Relaxed structures from a DFT study of a Ga dangling bond (backed by two As and one O) near the interface of Al2O3 on cation-terminated In0.5Ga0.5As(001)

They can include metastable forms and reference structures, such as a clean host or a free molecule. Learned potentials proposed many of the starting structures, and made any amorphous part.

A reaction's end (Al58As48Ga28H3In28O99, net moment 1 μB), relaxed in r2SCAN:
264
Lattice="11.849 0 0 0 11.7451 0 0.4268 0.5867 31.418" pbc="T T T"
In 6.544 5.641 0.027
In 0.492 0.107 0.092
Ga 9.104 3.133 0.098
O 7.898 10.601 0.143
Ga 2.691 3.312 0.252
In 11.438 6.615 0.286
In 6.148 0.068 0.463
Ga 2.934 9.17 0.875
Ga 8.993 9.281 0.867
As 4.405 4.75 1.51
As 7.666 1.818 1.658
As 10.272 4.711 1.658
As 1.707 1.677 1.837
As 1.566 7.47 1.832
As 7.551 7.475 1.751
As 10.57 10.783 1.895
As 4.445 10.636 2.014
In 0.069 3.228 3.124
In 5.943 3.278 3.076
Ga 9.041 0.376 3.226
Ga 3.125 6.086 3.188
Ga 8.904 6.078 3.243
In 6.022 8.971 3.292
In 0.107 9.118 3.326
Ga 3.03 0.355 3.403
As 1.713 4.643 4.629
As 7.661 10.55 4.619
As 4.486 1.808 4.714
As 10.33 1.848 4.711
As 7.54 4.638 4.688
As 4.355 7.596 4.727
As 10.317 7.574 4.669
As 1.709 10.556 4.793
In 6.06 0.253 6.127
In 0.118 6.133 6.112
Ga 8.981 9.081 6.124
In 11.91 0.32 6.162
Ga 3.061 3.226 6.152
Ga 8.943 3.239 6.177
In 5.998 6.145 6.169
Ga 3.051 9.088 6.224
As 7.61 1.741 7.629
As 1.692 1.769 7.618
As 4.405 4.679 7.633
As 10.346 4.694 7.605
As 1.669 7.61 7.631
As 7.604 7.642 7.606
As 4.445 10.564 7.626
As 10.328 10.55 7.599
Ga 3.057 0.287 9.068
Ga 8.977 0.269 9.076
In 6.014 3.217 9.097
In 11.926 3.217 9.094
Ga 3.043 6.147 9.076
Ga 8.988 6.173 9.054
In 6.008 9.085 9.11
In 11.912 9.088 9.086
As 1.661 4.72 10.544
As 7.63 4.715 10.528
As 1.668 10.572 10.522
As 4.41 1.749 10.551
As 10.341 1.724 10.552
As 4.412 7.581 10.551
As 10.339 7.602 10.565
As 7.617 10.558 10.553
Ga 3.002 9.054 11.945
In 6.049 0.312 12.015
In 11.934 0.265 12.045
Ga 3.031 3.247 11.966
Ga 8.992 3.243 11.981
In 6.05 6.16 12.045
Ga 8.958 9.064 12.008
In 11.942 6.161 12.075
As 4.393 10.513 13.338
As 1.649 1.84 13.446
As 7.632 1.833 13.473
As 10.36 4.648 13.527
As 4.413 4.672 13.456
As 7.644 7.612 13.547
As 1.667 7.667 13.54
As 10.32 10.501 13.482
Ga 3.065 0.294 14.707
Ga 8.99 0.306 14.865
Ga 3.06 6.137 14.913
In 5.994 9.163 14.881
In 5.929 3.179 14.971
Ga 9.029 6.101 15.024
In 11.962 3.254 15.078
In 11.791 8.995 15.056
As 1.611 10.711 16.174
As 4.477 1.466 16.32
As 7.474 10.784 16.298
As 4.497 7.59 16.369
As 10.423 1.587 16.487
As 7.596 4.574 16.476
As 1.791 4.73 16.49
As 10.365 7.449 16.679
Ga 2.902 9.088 17.401
Ga 8.761 9.138 17.49
Ga 3.072 2.918 17.606
Ga 8.74 2.762 17.782
In 6.404 6.477 17.789
In 0.48 0.459 18.023
O 1.546 8.025 18.152
In 6.075 0.388 18.267
In 0.477 6.226 18.266
O 7.39 8.176 18.395
O 1.635 2.128 18.594
O 7.879 1.55 18.924
O 4.336 3.332 18.946
O 9.56 3.985 19.129
O 2.798 10.064 19.091
O 8.746 10.189 19.128
H 10.531 3.95 19.245
O 3.336 6.011 19.515
O 4.34 0.702 19.621
Al 1.365 9 19.588
O 5.715 10.224 19.7
O 0.62 4.584 19.754
Al 4.571 4.854 19.761
O 6.058 5.849 19.791
Al 7.227 9.308 19.76
O 11.509 9.337 19.832
O 11.698 11.755 19.956
Al 1.184 2.948 20.082
H 9.158 3.728 20.052
Al 10.206 10.642 20.118
Al 4.048 10.785 20.152
O 11.833 6.976 20.488
Al 4.387 2.247 20.56
Al 8.055 1.49 20.742
O 6.316 2.255 20.899
O 11.51 2.487 20.863
Al 3.102 6.822 20.996
O 2.296 8.344 20.95
O 9.616 0.487 21.112
O 2.623 2.942 21.096
Al 0.475 5.517 21.24
O 7.223 8.219 21.2
Al 11.037 8.351 21.344
O 8.722 3.125 21.381
O 4.753 4.049 21.368
Al 6.209 6.741 21.354
O 9.62 9.552 21.419
Al 11.481 0.808 21.62
O 3.233 10.63 21.821
Al 6.54 3.747 21.933
O 7.383 11.952 21.909
Al 10.392 3.271 22.035
O 2.135 5.653 21.982
O 4.56 6.935 21.983
O 4.345 1.233 22.181
O 11.003 4.916 22.259
O 1.291 0.924 22.402
O 6.928 5.454 22.358
Al 3.072 4.085 22.453
O 9.926 7.396 22.475
Al 8.524 8.56 22.496
O 0.369 9.062 22.528
Al 2.188 9.259 22.479
Al 6.026 1.095 22.612
Al 9.024 11.494 22.801
Al 2.921 12.119 22.826
O 10.905 11.445 23.032
O 11.076 2.329 23.326
O 6.578 2.71 23.348
Al 10.31 6.045 23.51
O 1.64 3.74 23.627
O 2.904 8.098 23.641
O 4.199 4.75 23.69
O 8.578 9.973 23.671
Al 1.086 2.044 23.827
Al 3.835 6.563 23.805
O 7.636 7.689 23.833
Al 11.84 10.225 23.832
O 8.887 1.183 23.938
Al 7.303 5.99 24.048
O 1.82 10.331 24.085
O 8.979 5.166 24.235
O 6.215 0.468 24.37
O 2.838 1.288 24.37
O 11.787 6.362 24.457
Al 7.379 1.782 24.597
Al 1.21 5.103 24.746
O 5.308 6.809 24.736
Al 10.352 1.671 24.939
Al 8.203 8.941 25.098
Al 2.429 8.977 25.109
O 6.824 4.787 25.25
O 11.047 9.553 25.247
O 12.133 1.424 25.266
Al 5.059 4.668 25.257
O 2.666 5.93 25.252
O 6.38 9.546 25.386
O 9.503 7.554 25.553
Al 8.564 4.141 25.722
Al 11.433 7.767 25.722
O 10.268 3.355 25.81
Al 3.729 1.465 25.899
Al 5.423 8.161 25.897
Al 6.113 11.228 25.852
O 4.653 3.035 25.97
O 7.862 2.518 26.064
O 1.273 8.309 26.227
O 3.755 8.749 26.226
O 9.769 0.491 26.283
O 1.066 4.295 26.325
O 4.606 11.799 26.534
O 8.615 9.693 26.697
Al 10.31 10.5 26.713
Al 0.78 1.031 26.873
O 4.555 5.364 26.916
Al 2.648 5.097 27.037
O 2.431 1.484 27.139
Al 11.451 3.654 27.114
O 11.164 6.561 27.066
Al 9.399 6.65 27.066
O 6.591 7.472 27.085
O 12.123 11.161 27.085
O 6.98 12.046 27.207
O 8.736 5.046 27.26
Al 8.483 1.281 27.386
Al 2.627 8.089 27.613
Al 4.887 3.66 27.748
O 11.576 2.053 27.888
O 1.942 6.445 27.992
Al 7.644 8.838 28.039
Al 5.62 6.337 28.141
O 3.136 3.804 28.223
O 10.837 9.44 28.219
O 4.187 7.557 28.425
O 6.063 9.715 28.431
Al 5.448 12.087 28.361
O 4.948 2.08 28.464
O 8.78 2.669 28.541
O 6.282 4.62 28.489
Al 12.131 6.199 28.466
O 8.877 7.464 28.472
Al 12.234 10.39 28.638
Al 8.024 4.226 28.732
O 11.775 4.486 28.703
O 1.985 9.512 28.704
Al 3.117 1.946 28.776
O 9.27 12.053 28.834
O 3.741 11.892 29.151
Al 10.617 1.373 29.258
Al 5.215 8.57 29.44
Al 10.001 8.47 29.472
O 8.448 9.505 29.521
O 6.218 7.127 29.747
O 11.448 7.182 29.689
O 11.785 11.745 29.742
Al 3.047 10.469 29.777
Al 8.105 11.164 29.805
O 6.545 12.021 29.837
O 1.739 2.116 29.92
Al 0.662 3.525 30.038
O 8.346 4.76 30.439
O 10.913 2.663 30.575
O 4.204 9.38 30.598
H 4.143 3.228 30.695
O 1.518 4.645 31.072
O 10.468 8.817 31.185
O 2.159 10.774 31.259

A reaction's end (Al58As48Ga28H3In28O99, net moment 1 μB), relaxed in r2SCAN:
264
Lattice="11.849 0 0 0 11.7451 0 0.4268 0.5867 31.418" pbc="T T T"
In 6.554 5.618 0.026
In 0.471 0.106 0.071
Ga 9.113 3.131 0.108
O 7.901 10.6 0.139
Ga 2.681 3.312 0.247
In 11.449 6.6 0.282
In 6.151 0.062 0.462
Ga 2.922 9.167 0.87
Ga 8.995 9.274 0.858
As 4.399 4.747 1.502
As 7.663 1.814 1.656
As 10.273 4.709 1.662
As 7.548 7.47 1.74
As 1.696 1.667 1.822
As 1.563 7.464 1.831
As 10.565 10.781 1.887
As 4.439 10.63 2.005
In 0.066 3.216 3.117
In 5.934 3.273 3.063
Ga 9.033 0.367 3.217
Ga 3.122 6.076 3.18
Ga 8.897 6.077 3.235
In 6.016 8.961 3.279
In 0.099 9.114 3.311
Ga 3.022 0.35 3.388
As 1.71 4.632 4.619
As 7.653 10.54 4.609
As 4.48 1.801 4.702
As 10.322 1.837 4.7
As 7.533 4.632 4.674
As 4.349 7.586 4.715
As 10.311 7.572 4.659
As 1.703 10.548 4.778
In 6.052 0.245 6.111
In 11.903 0.308 6.145
Ga 3.055 3.214 6.14
In 0.114 6.125 6.089
Ga 8.974 9.074 6.111
Ga 8.933 3.23 6.158
In 5.991 6.134 6.155
Ga 3.044 9.077 6.205
As 7.602 1.732 7.614
As 1.685 1.754 7.603
As 4.399 4.666 7.621
As 10.342 4.685 7.577
As 1.659 7.6 7.613
As 7.599 7.63 7.589
As 10.321 10.542 7.59
As 4.435 10.554 7.604
Ga 3.05 0.271 9.049
Ga 8.989 6.16 9.025
Ga 8.969 0.262 9.06
In 5.998 3.194 9.085
In 11.918 3.21 9.062
Ga 3.03 6.133 9.052
In 6.006 9.083 9.08
In 11.898 9.069 9.07
As 4.396 1.724 10.542
As 10.34 1.721 10.534
As 1.65 4.704 10.522
As 7.638 4.694 10.494
As 4.406 7.575 10.513
As 1.657 10.554 10.505
As 7.606 10.554 10.533
As 10.323 7.585 10.553
Ga 3.009 3.225 11.943
Ga 3.004 9.041 11.915
In 6.044 0.3 12.005
In 11.931 0.26 12.023
Ga 8.98 3.222 11.965
In 6.054 6.149 11.978
In 11.93 6.14 12.046
Ga 8.941 9.058 11.982
As 4.385 10.492 13.324
As 4.447 4.643 13.382
As 1.644 1.818 13.457
As 7.628 1.816 13.463
As 10.344 4.637 13.513
As 1.685 7.631 13.499
As 7.589 7.622 13.514
As 10.29 10.514 13.454
Ga 3.057 11.994 14.714
Ga 3.169 6.151 14.83
Ga 8.987 0.316 14.887
Ga 8.877 6.025 14.933
In 5.936 9.136 14.907
In 11.886 9.087 14.946
In 5.929 3.176 14.952
In 11.822 3.118 15.073
As 1.969 4.484 16.222
As 1.605 10.723 16.229
As 4.553 1.376 16.3
As 7.398 10.821 16.282
As 4.444 7.586 16.439
As 10.172 7.651 16.392
As 7.577 4.544 16.465
As 10.367 1.528 16.582
H 10.823 6.872 17.507
Ga 2.816 9.087 17.497
Ga 8.666 9.233 17.513
Ga 3.152 2.756 17.618
In 6.441 6.475 17.775
Ga 8.795 2.827 17.927
In 0.478 0.436 18.129
O 1.484 7.878 18.177
In 6.081 0.378 18.329
In 1.636 5.833 18.295
O 7.371 8.198 18.422
O 1.653 2.146 18.615
O 7.85 1.509 18.95
O 4.344 3.342 18.955
O 9.559 4.066 19.019
O 2.685 10.004 19.131
O 8.693 10.221 19.178
O 4.295 0.704 19.618
O 3.393 6.022 19.56
Al 1.145 8.659 19.718
O 5.662 10.236 19.686
H 9.042 4.106 19.835
O 0.852 4.671 19.834
Al 4.657 4.824 19.806
O 6.086 5.875 19.799
Al 7.179 9.328 19.791
O 11.355 9.314 19.809
Al 1.205 2.968 20.115
Al 3.957 10.772 20.133
O 11.695 11.738 20.054
Al 10.169 10.691 20.155
Al 4.399 2.236 20.61
O 12.037 7.169 20.65
Al 8.04 1.489 20.765
O 11.524 2.525 20.841
O 6.302 2.217 20.918
O 2.4 8.353 20.974
O 9.607 0.551 21.143
O 2.656 2.935 21.128
Al 3.18 6.841 21.096
O 7.226 8.245 21.226
Al 0.519 5.606 21.275
O 4.802 4.049 21.395
Al 6.267 6.729 21.382
Al 10.988 8.438 21.421
O 8.598 3.141 21.506
O 9.585 9.67 21.52
Al 11.457 0.873 21.678
O 3.221 10.657 21.831
Al 10.35 3.324 21.94
Al 6.732 3.697 21.945
O 7.372 11.921 21.92
O 2.202 5.675 22.036
O 4.636 6.929 22.028
O 4.345 1.223 22.205
O 10.988 4.975 22.197
O 1.284 0.946 22.425
O 6.985 5.447 22.373
Al 3.113 4.082 22.479
O 9.901 7.444 22.481
Al 8.489 8.608 22.545
O 0.384 9.169 22.513
Al 2.207 9.289 22.484
Al 6.023 1.079 22.633
Al 9.015 11.483 22.818
Al 2.911 12.133 22.849
O 10.888 11.499 23.101
O 11.046 2.362 23.262
O 6.551 2.696 23.382
Al 10.306 6.066 23.49
O 1.635 3.77 23.626
O 2.914 8.108 23.648
O 4.205 4.747 23.733
O 8.548 9.993 23.737
Al 1.081 2.083 23.822
O 8.857 1.184 23.946
Al 3.832 6.557 23.865
O 7.625 7.698 23.857
Al 11.865 10.289 23.863
Al 7.308 5.998 24.068
O 1.847 10.357 24.111
O 8.994 5.192 24.246
O 2.835 1.319 24.382
O 11.787 6.384 24.433
O 6.202 12.199 24.39
Al 7.36 1.775 24.627
Al 1.206 5.124 24.751
O 5.319 6.809 24.766
Al 10.343 1.666 24.892
Al 8.19 8.942 25.141
Al 2.438 8.988 25.119
O 12.122 1.445 25.244
O 11.055 9.562 25.245
Al 5.092 4.63 25.27
O 6.847 4.781 25.26
O 2.658 5.952 25.271
O 6.374 9.537 25.422
O 9.502 7.569 25.569
Al 8.582 4.136 25.716
Al 11.433 7.783 25.722
O 10.272 3.351 25.783
Al 3.728 1.459 25.909
Al 5.424 8.154 25.931
Al 6.102 11.219 25.868
O 4.68 3.01 25.988
O 7.862 2.521 26.088
O 1.275 8.313 26.227
O 3.757 8.752 26.239
O 1.065 4.303 26.322
O 9.772 12.234 26.268
O 4.596 11.791 26.553
O 8.616 9.695 26.728
Al 10.308 10.504 26.716
Al 0.768 1.043 26.856
O 4.568 5.346 26.919
Al 2.654 5.098 27.042
O 2.423 1.485 27.141
Al 11.445 3.657 27.1
Al 9.41 6.644 27.07
O 11.175 6.56 27.055
O 6.611 7.457 27.098
O 12.122 11.168 27.073
O 6.971 12.048 27.211
O 8.766 5.029 27.264
Al 8.49 1.263 27.373
Al 2.626 8.088 27.616
Al 4.893 3.65 27.759
O 11.572 2.061 27.876
O 1.947 6.444 27.997
Al 5.636 6.318 28.145
Al 7.654 8.82 28.063
O 3.138 3.801 28.222
O 10.846 9.44 28.219
O 4.196 7.545 28.415
Al 5.441 12.09 28.37
O 4.942 2.077 28.486
O 8.848 2.646 28.549
O 6.308 4.598 28.483
Al 12.135 6.196 28.46
O 8.893 7.45 28.483
O 6.076 9.695 28.451
Al 12.232 10.408 28.633
Al 8.055 4.202 28.729
O 11.77 4.486 28.694
O 1.98 9.515 28.699
Al 3.108 1.943 28.779
O 9.261 12.027 28.814
Al 10.569 1.41 29.234
O 3.736 11.889 29.158
Al 5.213 8.552 29.447
Al 10.018 8.464 29.476
O 8.457 9.486 29.543
O 11.457 7.176 29.686
O 11.763 11.766 29.725
O 6.214 7.105 29.752
Al 3.042 10.463 29.776
Al 8.102 11.148 29.8
O 6.545 12.013 29.837
O 1.736 2.121 29.921
Al 0.656 3.527 30.032
O 8.36 4.74 30.433
O 10.911 2.668 30.578
O 4.193 9.367 30.595
H 4.135 3.235 30.69
O 1.509 4.651 31.065
O 10.484 8.809 31.19
O 2.147 10.77 31.254

A reaction's end (Al58As48Ga28H3In28O99, net moment 1 μB), relaxed in r2SCAN:
264
Lattice="11.849 0 0 0 11.7451 0 0.4268 0.5867 31.418" pbc="T T T"
In 6.55 5.631 0.027
In 0.471 0.116 0.068
Ga 9.113 3.142 0.107
O 7.908 10.608 0.13
Ga 2.681 3.32 0.24
In 11.452 6.608 0.279
In 6.157 0.067 0.46
Ga 2.925 9.176 0.866
Ga 9 9.283 0.854
As 4.404 4.745 1.506
As 7.669 1.819 1.657
As 10.279 4.716 1.662
As 7.556 7.476 1.74
As 1.702 1.675 1.817
As 1.569 7.469 1.83
As 10.572 10.783 1.889
As 4.446 10.634 2.003
In 0.071 3.218 3.122
In 5.942 3.274 3.075
Ga 9.041 0.369 3.223
Ga 3.129 6.081 3.185
Ga 8.905 6.083 3.24
In 6.021 8.965 3.283
In 0.103 9.115 3.32
Ga 3.028 0.355 3.387
As 1.717 4.633 4.624
As 7.661 10.54 4.616
As 4.485 1.8 4.709
As 10.333 1.837 4.706
As 7.543 4.636 4.679
As 4.358 7.588 4.721
As 10.318 7.573 4.67
As 1.711 10.552 4.781
In 6.059 0.243 6.123
In 0.121 6.122 6.104
Ga 8.979 9.074 6.127
In 11.911 0.306 6.158
Ga 3.062 3.214 6.152
Ga 8.944 3.232 6.166
In 5.999 6.134 6.165
Ga 3.048 9.078 6.212
As 7.614 1.736 7.617
As 1.693 1.751 7.617
As 4.407 4.667 7.631
As 10.355 4.676 7.594
As 1.671 7.599 7.623
As 7.605 7.625 7.606
As 4.442 10.55 7.616
As 10.329 10.542 7.603
Ga 9 6.151 9.042
Ga 3.057 0.266 9.065
Ga 8.976 0.269 9.073
In 6.011 3.194 9.092
In 11.929 3.201 9.096
Ga 3.041 6.133 9.071
In 6.005 9.075 9.103
In 11.902 9.059 9.084
As 4.412 1.722 10.548
As 1.67 4.701 10.544
As 7.645 4.685 10.512
As 4.412 7.564 10.546
As 1.666 10.542 10.515
As 7.614 10.556 10.533
As 10.347 1.715 10.566
As 10.336 7.568 10.564
Ga 2.995 9.027 11.947
In 11.939 0.232 12.046
In 6.052 0.293 12.013
Ga 3.038 3.222 11.963
Ga 8.993 3.23 12.002
In 6.077 6.144 12.013
Ga 8.934 9.042 11.977
In 11.94 6.123 12.077
As 4.393 10.487 13.33
As 4.479 4.63 13.425
As 10.319 10.444 13.449
As 1.656 1.812 13.452
As 7.641 1.794 13.481
As 1.652 7.645 13.541
As 7.618 7.618 13.528
As 10.323 4.668 13.557
Ga 3.047 11.976 14.71
Ga 3.153 6.151 14.823
Ga 8.992 11.971 14.843
In 5.961 9.128 14.899
In 11.814 3.106 15.047
In 5.983 3.169 15.01
Ga 9.004 6.18 15.062
In 11.723 8.926 15.083
As 1.955 4.476 16.226
As 1.563 10.678 16.163
As 4.542 1.359 16.302
As 7.474 10.728 16.303
As 4.435 7.598 16.417
As 10.423 1.403 16.511
As 7.645 4.561 16.516
As 10.394 7.384 16.75
Ga 2.822 9.121 17.459
Ga 8.789 9.089 17.501
Ga 3.144 2.763 17.609
Ga 8.659 2.575 17.7
In 6.418 6.487 17.743
In 0.556 0.377 18.113
O 1.52 7.922 18.184
In 1.554 5.888 18.251
In 6.078 12.056 18.283
O 7.381 8.179 18.406
H 10.281 4.451 18.514
O 1.632 2.157 18.614
O 4.331 3.35 18.947
O 9.839 3.704 18.938
O 7.845 1.442 18.964
O 2.672 10.049 19.114
O 8.723 10.192 19.154
H 10.512 3.228 19.503
O 3.334 6.015 19.545
O 4.311 0.712 19.61
Al 1.181 8.72 19.705
Al 7.199 9.325 19.745
O 5.666 10.234 19.655
O 0.76 4.687 19.801
Al 4.625 4.845 19.784
O 6.041 5.908 19.781
O 11.4 9.376 19.83
O 11.664 11.817 20.027
Al 1.198 2.991 20.106
Al 10.167 10.716 20.135
Al 3.961 10.787 20.12
Al 4.406 2.258 20.582
O 12.038 7.197 20.64
Al 8.021 1.502 20.774
O 11.429 2.607 20.774
O 6.297 2.243 20.906
O 2.412 8.384 20.971
O 9.594 0.572 21.149
O 2.632 2.97 21.113
Al 3.163 6.855 21.073
O 7.224 8.264 21.207
Al 0.506 5.634 21.269
O 4.782 4.068 21.377
Al 6.252 6.751 21.358
Al 11.004 8.473 21.414
O 8.583 3.146 21.517
O 9.595 9.7 21.515
Al 11.419 0.916 21.678
O 3.218 10.686 21.82
Al 6.739 3.719 21.925
O 7.356 11.941 21.924
Al 10.293 3.377 21.996
O 2.183 5.69 22.017
O 4.618 6.943 22.014
O 4.33 1.263 22.189
O 10.977 5.009 22.206
O 1.27 0.999 22.385
O 6.972 5.471 22.355
Al 3.114 4.107 22.461
O 9.907 7.477 22.471
Al 8.487 8.629 22.523
O 0.392 9.186 22.521
Al 2.214 9.312 22.483
Al 6.007 1.108 22.626
Al 9.007 11.496 22.81
Al 2.898 12.167 22.817
O 10.887 11.522 23.105
O 11.048 2.363 23.227
O 6.54 2.723 23.371
Al 10.297 6.115 23.503
O 1.631 3.792 23.615
O 2.921 8.136 23.648
O 4.201 4.77 23.721
O 8.544 10.009 23.727
Al 1.09 2.104 23.815
O 7.632 7.714 23.843
O 8.852 1.206 23.937
Al 3.838 6.583 23.852
Al 11.864 10.307 23.861
Al 7.294 6.017 24.05
O 1.848 10.386 24.108
O 8.989 5.2 24.222
O 6.189 0.48 24.382
O 2.823 1.338 24.362
O 11.792 6.41 24.43
Al 7.352 1.798 24.614
Al 1.209 5.147 24.74
O 5.327 6.831 24.749
Al 10.339 1.668 24.884
Al 2.444 9.017 25.117
Al 8.193 8.954 25.126
O 12.119 1.461 25.229
O 6.845 4.797 25.247
O 11.056 9.577 25.242
Al 5.09 4.638 25.254
O 2.66 5.973 25.262
O 6.377 9.555 25.411
O 9.511 7.571 25.546
Al 8.579 4.151 25.702
Al 11.444 7.802 25.719
O 10.273 3.362 25.761
Al 3.724 1.47 25.892
Al 5.428 8.171 25.923
Al 6.098 11.236 25.855
O 4.677 3.02 25.971
O 7.86 2.536 26.078
O 1.282 8.336 26.223
O 3.763 8.77 26.235
O 9.769 0.499 26.257
O 1.063 4.321 26.308
O 4.59 11.803 26.539
O 8.621 9.698 26.717
Al 10.308 10.515 26.712
Al 0.765 1.058 26.844
O 4.571 5.358 26.903
Al 2.655 5.114 27.029
O 11.18 6.58 27.049
O 2.42 1.499 27.125
Al 11.443 3.673 27.085
Al 9.416 6.657 27.057
O 6.614 7.469 27.087
O 12.122 11.184 27.065
O 6.968 12.061 27.2
O 8.773 5.041 27.251
Al 8.487 1.276 27.364
Al 2.631 8.103 27.61
Al 4.894 3.662 27.745
O 11.567 2.075 27.86
O 1.949 6.459 27.988
Al 5.639 6.329 28.134
Al 7.657 8.83 28.054
O 3.139 3.814 28.206
O 10.85 9.452 28.212
O 4.2 7.555 28.407
O 6.08 9.704 28.444
Al 5.442 12.103 28.363
O 4.943 2.09 28.473
O 8.848 2.659 28.538
O 6.311 4.609 28.468
Al 12.139 6.208 28.454
O 8.898 7.461 28.471
Al 12.235 10.423 28.626
Al 8.058 4.216 28.721
O 11.772 4.497 28.682
O 1.984 9.53 28.692
Al 3.108 1.956 28.766
O 9.261 12.039 28.802
O 3.737 11.902 29.147
Al 10.569 1.424 29.224
Al 5.216 8.561 29.441
Al 10.022 8.474 29.469
O 8.462 9.497 29.532
O 6.218 7.113 29.746
O 11.459 7.186 29.682
O 11.764 11.781 29.717
Al 3.046 10.476 29.77
Al 8.105 11.158 29.793
O 6.548 12.024 29.83
O 1.735 2.134 29.907
Al 0.655 3.539 30.022
O 8.356 4.75 30.43
O 10.91 2.682 30.567
O 4.196 9.378 30.587
H 4.135 3.253 30.676
O 1.511 4.662 31.055
O 10.487 8.819 31.183
O 2.151 10.782 31.249
